Relaxed crystal structures

Ti3Mn2 (I4/mmm), relaxed in r2SCAN:
{"group": "I4/mmm", "cell": {"a": 3.022, "c": 15.637}, "sites": [["Ti", "2a", 0, 0, 0], ["Ti", "4e", 0, 0, 0.1856], ["Mn", "4e", 0, 0, 0.4019]]}

Zr3Mn2 (I4/mmm), relaxed in r2SCAN:
{"group": "I4/mmm", "cell": {"a": 3.1, "c": 20.592}, "sites": [["Zr", "2a", 0, 0, 0], ["Zr", "4e", 0, 0, 0.1933], ["Mn", "4e", 0, 0, 0.4039]]}

Zr3Mn2 (I4/mmm), no spin, relaxed in r2SCAN:
{"group": "I4/mmm", "cell": {"a": 3.216, "c": 17.016}, "sites": [["Zr", "2a", 0, 0, 0], ["Zr", "4e", 0, 0, 0.1812], ["Mn", "4e", 0, 0, 0.4023]]}

Mn2Sn3 (C2/m), relaxed in r2SCAN:
{"group": "C2/m", "cell": {"a": 8.824, "b": 4.383, "c": 5.663, "beta": 90.15}, "sites": [["Mn", "4i", 0.3148, 0, 0.8598], ["Sn", "2a", 0, 0, 0], ["Sn", "4i", 0.3488, 0, 0.3649]]}

Mn2Ge3 (P-3m1), relaxed in r2SCAN:
{"group": "P-3m1", "cell": {"a": 4.353, "c": 5.062}, "sites": [["Ge", "1a", 0, 0, 0], ["Ge", "2d", "1/3", "2/3", 0.6245], ["Mn", "2d", "1/3", "2/3", 0.1231]]}

MnNiGa3 (P3m1), relaxed in r2SCAN:
{"group": "P3m1", "cell": {"a": 4.107, "c": 5.05}, "sites": [["Ga", "1a", 0, 0, 0], ["Mn", "1b", "1/3", "2/3", 0.1868], ["Ga", "1b", "1/3", "2/3", 0.6836], ["Ni", "1c", "2/3", "1/3", 0.915], ["Ga", "1c", "2/3", "1/3", 0.4224]]}

MnFeGaGe2 (P3m1), relaxed in r2SCAN:
{"group": "P3m1", "cell": {"a": 4.271, "c": 4.856}, "sites": [["Ga", "1a", 0, 0, 0], ["Mn", "1b", "1/3", "2/3", 0.1419], ["Ge", "1b", "1/3", "2/3", 0.6511], ["Fe", "1c", "2/3", "1/3", 0.9193], ["Ge", "1c", "2/3", "1/3", 0.4068]]}

MnFeGaGe2 (P3m1), relaxed in r2SCAN:
{"group": "P3m1", "cell": {"a": 4.172, "c": 5.037}, "sites": [["Ge", "1a", 0, 0, 0], ["Mn", "1b", "1/3", "2/3", 0.1592], ["Ga", "1b", "1/3", "2/3", 0.6589], ["Fe", "1c", "2/3", "1/3", 0.9354], ["Ge", "1c", "2/3", "1/3", 0.4305]]}

Hf3Mn2 (I4/mmm), relaxed in r2SCAN:
{"group": "I4/mmm", "cell": {"a": 3.098, "c": 19.818}, "sites": [["Hf", "2a", 0, 0, 0], ["Hf", "4e", 0, 0, 0.1944], ["Mn", "4e", 0, 0, 0.4051]]}

TiVMn2Ga (I4mm), relaxed in r2SCAN:
{"group": "I4mm", "cell": {"a": 3.052, "c": 15.598}, "sites": [["V", "2a", 0, 0, 0], ["Mn", "2a", 0, 0, 0.5944], ["Ti", "2a", 0, 0, 0.2028], ["Ga", "2a", 0, 0, 0.8136], ["Mn", "2a", 0, 0, 0.41]]}

MoMn2Ga2 (I4/mmm), relaxed in r2SCAN:
{"group": "I4/mmm", "cell": {"a": 3.277, "c": 13.953}, "sites": [["Mo", "2a", 0, 0, 0], ["Mn", "4e", 0, 0, 0.4], ["Ga", "4e", 0, 0, 0.1971]]}

TiNbMn2Ga (I4mm), relaxed in r2SCAN:
{"group": "I4mm", "cell": {"a": 3.09, "c": 15.159}, "sites": [["Nb", "2a", 0, 0, 0], ["Mn", "2a", 0, 0, 0.5982], ["Ti", "2a", 0, 0, 0.1905], ["Ga", "2a", 0, 0, 0.7976], ["Mn", "2a", 0, 0, 0.3905]]}
